Relaxed structures: Fd-3m TiW(110) [bcc (110)] on P31c Si3N4(10-10)

3 cells of TiW(110) on 2 of Si3N4(10-10), with [1-1-2] along [1-210]; the film is strained by +2.2% and −0.3% in the plane and −1.0% along its normal. The learned potential PET-MAD placed the film on the substrate, for up to three pairs of terminations. DFT then relaxed up to 6 Å on each side of the interface, with the rest of the substrate held and the rest of the film rigid, and the same atoms of each slab alone.

The interface (96 N, 72 Si, 36 Ti and 36 W atoms), relaxed in r2SCAN+rVV10:
240
Lattice="0 7.7442 0 -11.2272 0 0 0 0 46.08" pbc="T T F"
N -10.384 6.242 6.676
N -4.771 6.242 6.676
N -9.709 1.291 6.859
N -4.096 1.291 6.859
N -8.443 3.973 7.257
N -2.829 3.973 7.257
Si -10.549 0.008 7.367
Si -4.936 0.008 7.367
Si -9.388 5.329 7.559
Si -3.775 5.329 7.559
Si -9.474 2.566 7.868
Si -3.86 2.566 7.868
Si -7.068 3.574 8.526
Si -1.454 3.574 8.526
N -11.09 2.799 8.764
N -5.476 2.799 8.764
N -5.782 0 8.91
N -0.168 0 8.91
N -8.212 2.407 9.066
N -2.599 2.407 9.066
N -9.683 5.553 9.233
N -4.07 5.553 9.233
N -6.954 5.07 9.431
N -1.34 5.07 9.431
Si -5.631 6.179 9.687
Si -0.017 6.179 9.687
Si -5.647 1.431 9.954
Si -0.034 1.431 9.954
Si -8.431 5.232 10.35
Si -2.817 5.232 10.35
Si -8.442 2.238 10.716
Si -2.828 2.238 10.716
N -9.784 1.181 10.928
N -4.171 1.181 10.928
N -6.88 1.651 11.216
N -1.266 1.651 11.216
N -8.733 3.848 11.32
N -3.12 3.848 11.32
N -11.046 6.541 11.374
N -5.433 6.541 11.374
N -8.233 6.516 11.469
N -2.62 6.516 11.469
Si -9.64 7.454 11.831
Si -4.027 7.454 11.831
Si -6.78 6.429 12.416
Si -1.166 6.429 12.416
Si -6.78 1.629 12.959
Si -1.166 1.629 12.959
Si -8.422 4.094 12.988
Si -2.808 4.094 12.988
N -6.89 4.9 13.232
N -1.277 4.9 13.232
N -9.584 0 13.537
N -6.777 0 13.537
N -3.97 0 13.537
N -1.163 0 13.537
N -8.203 2.452 13.517
N -2.589 2.452 13.517
N -11.009 2.452 13.558
N -5.396 2.452 13.558
N -9.697 4.9 13.843
N -4.083 4.9 13.843
Si -9.587 1.629 14.116
Si -3.973 1.629 14.116
Si -5.615 4.094 14.087
Si -0.001 4.094 14.087
Si -9.587 6.429 14.659
Si -3.973 6.429 14.659
Si -6.78 7.431 15.237
Si -1.166 7.431 15.237
N -11.009 6.5 15.65
N -8.203 6.536 15.671
N -5.396 6.5 15.65
N -2.589 6.536 15.671
N -9.697 1.687 15.848
N -4.083 1.687 15.848
N -5.929 3.872 15.773
N -0.316 3.872 15.773
N -6.89 1.158 16.154
N -1.277 1.158 16.154
Si -5.615 2.301 16.424
Si -0.001 2.301 16.424
Si -5.615 5.221 16.808
Si -0.001 5.221 16.808
Si -8.422 1.349 16.974
Si -2.808 1.349 16.974
Si -8.422 6.173 17.357
Si -2.808 6.173 17.357
N -9.697 5.03 17.628
N -4.083 5.03 17.628
N -6.89 5.559 17.933
N -1.277 5.559 17.933
N -8.736 0 18.009
N -3.123 0 18.009
N -8.203 2.628 18.131
N -2.589 2.628 18.131
N -11.009 2.664 18.11
N -5.396 2.664 18.11
Si -9.587 3.558 18.545
Si -3.973 3.558 18.545
Si -6.78 2.557 19.123
Si -1.166 2.557 19.123
Si -8.422 0.222 19.695
Si -2.808 0.222 19.695
Si -6.78 5.501 19.666
Si -1.166 5.501 19.666
N -6.89 1.028 19.939
N -1.277 1.028 19.939
N -9.584 3.872 20.244
N -6.777 3.872 20.244
N -3.97 3.872 20.244
N -1.163 3.872 20.244
N -8.203 6.324 20.223
N -2.589 6.324 20.223
N -11.009 6.324 20.265
N -5.396 6.324 20.265
N -9.697 1.028 20.549
N -4.083 1.028 20.549
Si -5.615 0.222 20.794
Si -0.001 0.222 20.794
Si -9.587 5.501 20.822
Si -3.973 5.501 20.822
Si -9.581 2.558 21.363
Si -3.966 2.559 21.362
Si -6.774 3.558 21.947
Si -1.161 3.567 21.952
N -10.997 2.637 22.362
N -5.383 2.633 22.358
N -8.196 2.654 22.378
N -2.588 2.673 22.385
N -5.915 0.002 22.484
N -0.301 0.01 22.489
N -9.708 5.548 22.544
N -4.089 5.556 22.548
N -6.889 5.033 22.867
N -1.277 5.045 22.873
Si -11.215 6.184 23.138
Si -5.604 6.18 23.135
Si -5.579 1.348 23.509
Si -11.198 1.357 23.521
Si -8.44 5.227 23.662
Si -2.823 5.249 23.676
Si -8.421 2.289 24.066
Si -2.821 2.315 24.071
N -9.693 1.16 24.385
N -4.076 1.163 24.369
N -6.865 1.696 24.618
N -1.258 1.741 24.623
N -8.748 3.866 24.694
N -3.131 3.895 24.717
N -10.992 6.54 24.832
N -8.23 6.505 24.8
N -5.388 6.528 24.833
N -2.623 6.518 24.837
Si -9.585 7.453 25.418
Si -4.003 7.466 25.432
Si -6.805 6.315 25.747
Si -1.178 6.395 25.766
Si -6.707 1.539 26.322
Si -1.121 1.668 26.331
Si -8.489 4.099 26.382
Si -2.873 4.191 26.403
N -6.889 4.846 26.668
N -1.217 4.905 26.68
N -8.112 2.414 26.945
N -6.972 7.59 26.911
N -1.273 7.681 26.915
N -2.552 2.494 26.988
Ti -2.854 0.656 28.166
Ti -6.543 3.228 28.233
Ti -10.201 5.647 28.164
W -5.488 0.535 28.311
Ti -11.179 0.605 28.328
W -8.492 0.623 28.259
W -0.855 3.199 28.326
W -4.447 5.664 28.331
Ti -7.39 5.902 28.327
W -9.401 3.14 28.492
Ti -3.751 3.123 28.503
W -1.869 5.824 28.46
Ti -7.449 1.915 30.515
W -1.82 1.891 30.535
Ti -11.205 4.524 30.505
W -8.378 4.484 30.52
W -5.55 4.481 30.491
W -9.31 7.049 30.465
Ti -6.512 7.101 30.532
Ti -3.728 7.059 30.489
Ti -10.274 1.893 30.577
W -4.653 1.872 30.555
Ti -2.751 4.494 30.608
W -0.886 7.1 30.567
Ti -11.169 0.604 32.724
W -8.369 0.607 32.729
W -5.557 0.611 32.731
Ti -2.757 0.616 32.748
Ti -6.508 3.199 32.741
Ti -3.698 3.191 32.737
Ti -10.207 5.786 32.715
Ti -7.415 5.761 32.693
W -9.305 3.196 32.76
W -0.878 3.198 32.751
W -4.626 5.774 32.752
W -1.815 5.774 32.773
Ti -10.224 1.896 34.951
Ti -7.417 1.896 34.95
W -4.611 1.896 34.951
W -1.803 1.896 34.951
Ti -11.16 4.477 34.95
W -8.354 4.477 34.951
W -5.545 4.477 34.951
Ti -2.739 4.478 34.951
W -9.288 7.059 34.951
Ti -6.482 7.059 34.951
Ti -3.675 7.059 34.95
W -0.869 7.058 34.951
Ti -11.162 0.603 37.155
W -8.349 0.609 37.196
W -5.547 0.597 37.196
Ti -2.738 0.604 37.154
W -9.289 3.178 37.196
Ti -6.48 3.185 37.154
Ti -3.677 3.184 37.155
W -0.864 3.19 37.196
Ti -10.222 5.766 37.154
Ti -7.42 5.766 37.155
W -4.607 5.771 37.196
W -1.804 5.76 37.196
W -4.599 1.897 39.237
W -1.805 1.88 39.233
W -8.341 4.478 39.237
W -5.548 4.462 39.233
W -9.29 7.043 39.233
W -0.857 7.059 39.237
Ti -10.231 1.874 39.41
Ti -7.401 1.913 39.406
Ti -11.143 4.495 39.406
Ti -2.747 4.455 39.41
Ti -6.489 7.036 39.41
Ti -3.658 7.076 39.406

The strained slab of Fd-3m TiW(110) [bcc (110)] alone (36 Ti and 36 W atoms), relaxed in r2SCAN+rVV10:
72
Lattice="0 7.7442 0 -11.2272 0 0 0 0 25.6" pbc="T T F"
Ti -2.781 0.596 7.238
Ti -11.13 0.668 7.239
Ti -6.523 3.177 7.238
Ti -3.646 3.249 7.239
Ti -10.266 5.758 7.238
Ti -7.388 5.831 7.239
W -5.578 0.599 7.453
W -8.334 0.664 7.452
W -9.321 3.18 7.453
W -0.849 3.245 7.452
W -4.591 5.827 7.452
W -1.836 5.761 7.453
Ti -10.229 1.919 9.499
Ti -7.425 1.926 9.498
W -4.613 1.933 9.467
W -1.815 1.912 9.467
Ti -11.168 4.507 9.498
W -8.355 4.515 9.467
W -5.557 4.493 9.467
Ti -2.745 4.5 9.499
W -9.3 7.075 9.467
Ti -6.487 7.082 9.499
Ti -3.683 7.089 9.498
W -0.871 7.096 9.467
Ti -11.174 0.62 11.687
W -8.366 0.625 11.714
W -5.547 0.64 11.714
Ti -2.738 0.644 11.687
W -9.289 3.221 11.714
Ti -6.481 3.226 11.687
Ti -3.689 3.201 11.687
W -0.881 3.206 11.714
Ti -10.223 5.807 11.687
Ti -7.432 5.783 11.687
W -4.623 5.787 11.714
W -1.804 5.803 11.714
Ti -10.231 1.923 13.907
Ti -7.424 1.923 13.906
W -4.618 1.923 13.907
W -1.81 1.923 13.907
Ti -11.167 4.504 13.906
W -8.361 4.504 13.907
W -5.552 4.504 13.907
Ti -2.746 4.505 13.907
W -9.295 7.086 13.907
Ti -6.489 7.086 13.907
Ti -3.682 7.086 13.906
W -0.876 7.085 13.907
Ti -11.169 0.63 16.111
Ti -2.745 0.631 16.109
Ti -6.487 3.212 16.109
Ti -3.684 3.211 16.111
Ti -10.229 5.794 16.109
Ti -7.427 5.793 16.111
W -8.356 0.636 16.151
W -5.554 0.624 16.151
W -9.296 3.205 16.151
W -0.872 3.217 16.151
W -4.614 5.798 16.151
W -1.812 5.787 16.151
W -4.606 1.924 18.193
W -1.812 1.907 18.188
W -8.348 4.505 18.193
W -5.555 4.489 18.188
W -9.297 7.07 18.188
W -0.864 7.086 18.193
Ti -10.238 1.901 18.366
Ti -7.408 1.941 18.362
Ti -11.15 4.522 18.362
Ti -2.754 4.482 18.366
Ti -6.496 7.063 18.366
Ti -3.665 7.103 18.362

The interface (96 N, 72 Si, 36 Ti and 36 W atoms), relaxed in r2SCAN+rVV10:
240
Lattice="0 7.7442 0 -11.2272 0 0 0 0 46.08" pbc="T T F"
Si -5.657 0.753 7.116
Si -0.044 0.753 7.116
N -9.63 1.053 7.258
N -4.016 1.053 7.258
N -9.039 3.832 7.393
N -3.425 3.832 7.393
N -6.952 1.631 7.588
N -1.338 1.631 7.588
N -11.148 6.882 7.607
N -5.534 6.882 7.607
Si -8.588 2.337 7.74
Si -2.974 2.337 7.74
N -8.276 6.314 7.964
N -2.663 6.314 7.964
Si -9.547 7.311 8.218
Si -3.933 7.311 8.218
Si -8.569 4.718 8.708
Si -2.955 4.718 8.708
Si -6.773 6.425 8.727
Si -1.159 6.425 8.727
Si -6.821 1.581 9.406
Si -1.208 1.581 9.406
N -6.881 4.861 9.403
N -1.267 4.861 9.403
N -8.334 2.305 9.557
N -2.721 2.305 9.557
N -11.06 2.429 9.895
N -5.447 2.429 9.895
N -9.642 7.73 9.888
N -6.766 7.704 9.902
N -4.028 7.73 9.888
N -1.152 7.704 9.902
N -9.76 4.974 10.021
N -4.146 4.974 10.021
Si -5.645 4.106 10.333
Si -0.031 4.106 10.333
Si -9.627 1.611 10.419
Si -4.014 1.611 10.419
Si -9.611 6.413 10.972
Si -3.997 6.413 10.972
Si -6.785 7.4 11.574
Si -1.172 7.4 11.574
N -11.004 6.506 11.993
N -8.209 6.502 11.97
N -5.39 6.506 11.993
N -2.595 6.502 11.97
N -9.697 1.687 12.14
N -4.083 1.687 12.14
N -5.929 3.872 12.065
N -0.316 3.872 12.065
N -6.89 1.158 12.446
N -1.277 1.158 12.446
Si -5.615 2.301 12.716
Si -0.001 2.301 12.716
Si -5.615 5.221 13.1
Si -0.001 5.221 13.1
Si -8.422 1.349 13.266
Si -2.808 1.349 13.266
Si -8.422 6.173 13.65
Si -2.808 6.173 13.65
N -9.697 5.03 13.92
N -4.083 5.03 13.92
N -6.89 5.559 14.225
N -1.277 5.559 14.225
N -8.736 0 14.301
N -3.123 0 14.301
N -8.203 2.628 14.423
N -2.589 2.628 14.423
N -11.009 2.664 14.402
N -5.396 2.664 14.402
Si -9.587 3.558 14.837
Si -3.973 3.558 14.837
Si -6.78 2.557 15.415
Si -1.166 2.557 15.415
Si -8.422 0.222 15.987
Si -2.808 0.222 15.987
Si -6.78 5.501 15.958
Si -1.166 5.501 15.958
N -6.89 1.028 16.231
N -1.277 1.028 16.231
N -9.584 3.872 16.536
N -6.777 3.872 16.536
N -3.97 3.872 16.536
N -1.163 3.872 16.536
N -8.203 6.324 16.515
N -2.589 6.324 16.515
N -11.009 6.324 16.557
N -5.396 6.324 16.557
N -9.697 1.028 16.841
N -4.083 1.028 16.841
Si -5.615 0.222 17.086
Si -0.001 0.222 17.086
Si -9.587 5.501 17.114
Si -3.973 5.501 17.114
Si -9.587 2.557 17.658
Si -3.973 2.557 17.658
Si -6.78 3.558 18.236
Si -1.166 3.558 18.236
N -11.009 2.628 18.649
N -5.396 2.628 18.649
N -8.203 2.664 18.67
N -2.589 2.664 18.67
N -5.929 0 18.772
N -0.316 0 18.772
N -9.697 5.559 18.847
N -4.083 5.559 18.847
N -6.89 5.03 19.152
N -1.277 5.03 19.152
Si -5.615 6.173 19.423
Si -0.001 6.173 19.423
Si -5.615 1.349 19.807
Si -0.001 1.349 19.807
Si -8.422 5.221 19.972
Si -2.808 5.221 19.972
Si -8.422 2.301 20.356
Si -2.808 2.301 20.356
N -9.697 1.158 20.627
N -4.083 1.158 20.627
N -6.887 1.688 20.924
N -1.288 1.677 20.913
N -8.726 3.888 21.024
N -3.109 3.887 21.031
N -10.998 6.498 21.102
N -8.18 6.495 21.122
N -5.387 6.513 21.112
N -2.579 6.495 21.129
Si -9.578 7.4 21.516
Si -3.968 7.418 21.542
Si -6.769 6.44 22.133
Si -1.156 6.433 22.117
Si -1.185 1.669 22.642
Si -6.78 1.666 22.656
Si -8.431 4.137 22.723
Si -2.82 4.143 22.732
N -6.91 4.961 23.055
N -1.298 4.968 23.057
N -6.748 0.023 23.228
N -3.974 -0.001 23.231
N -1.13 0.023 23.192
N -8.216 2.472 23.16
N -2.612 2.479 23.197
N -11.048 2.564 23.161
N -9.576 7.723 23.189
N -5.43 2.54 23.276
Si -9.649 1.651 23.591
Si -4.011 1.652 23.721
N -9.68 4.921 23.672
N -4.074 4.934 23.674
Si -0.018 4.139 23.936
Si -5.63 4.162 23.953
Si -9.597 6.48 24.449
Si -3.994 6.482 24.475
Si -6.705 7.441 24.928
Si -1.082 7.383 24.873
N -9.775 1.675 25.272
N -4.109 1.653 25.453
N -10.949 6.613 25.477
N -5.336 6.667 25.533
N -2.625 6.825 25.478
N -8.271 6.892 25.523
N -1.305 1.184 25.635
N -0.351 3.854 25.623
N -6.941 1.239 25.708
N -5.887 3.912 25.653
Si -11.219 2.221 26.021
Si -5.614 2.277 26.041
Si -2.882 0.711 26.231
Si -8.6 0.874 26.178
Ti -10.871 6.671 27.532
Ti -0.47 4.106 27.608
Ti -3.323 3.97 27.721
Ti -8.015 6.485 27.657
W -5.241 6.596 27.694
W -6.108 4.074 27.752
Ti -7.012 1.431 27.994
W -2.522 6.526 27.964
W -1.338 1.466 28.075
W -8.821 4.021 28.12
W -9.854 1.466 28.226
Ti -4.243 1.465 28.162
Ti -4.24 5.309 30.008
Ti -7.033 5.365 30.03
W -6.106 0.14 30.117
Ti -3.331 0.081 30.141
Ti -0.528 0.108 30.09
W -2.378 2.765 30.116
W -9.871 5.341 30.071
W -1.458 5.316 30.056
W -8.896 0.125 30.181
Ti -10.833 2.816 30.171
Ti -7.981 2.808 30.164
W -5.203 2.775 30.171
Ti -7.046 1.453 32.337
Ti -4.231 1.454 32.338
W -1.442 1.452 32.344
W -6.118 4.035 32.323
Ti -3.34 4.019 32.288
Ti -0.54 4.059 32.296
Ti -10.797 6.61 32.287
Ti -7.98 6.629 32.292
W -5.194 6.612 32.305
W -2.381 6.599 32.321
W -9.866 1.457 32.377
W -8.935 4.045 32.351
W -8.93 0.156 34.535
W -6.122 0.156 34.535
Ti -3.316 0.156 34.534
Ti -0.509 0.156 34.535
Ti -10.8 2.737 34.534
Ti -7.994 2.738 34.535
W -5.188 2.737 34.535
W -2.379 2.737 34.535
W -9.864 5.319 34.535
Ti -7.058 5.319 34.534
Ti -4.251 5.319 34.535
W -1.445 5.319 34.535
Ti -7.056 1.444 36.739
Ti -4.253 1.445 36.738
Ti -3.313 4.026 36.739
Ti -0.51 4.027 36.738
Ti -10.798 6.607 36.739
Ti -7.995 6.608 36.738
W -1.444 1.438 36.78
W -9.868 1.45 36.78
W -8.928 4.02 36.78
W -6.126 4.032 36.78
W -5.186 6.601 36.78
W -2.384 6.613 36.78
W -8.927 0.141 38.817
W -6.134 0.157 38.821
W -5.185 2.722 38.817
W -2.391 2.738 38.821
W -9.876 5.32 38.821
W -1.442 5.303 38.817
Ti -0.501 0.134 38.994
Ti -3.332 0.174 38.99
Ti -7.986 2.715 38.994
Ti -10.817 2.755 38.99
Ti -7.075 5.336 38.99
Ti -4.244 5.296 38.994
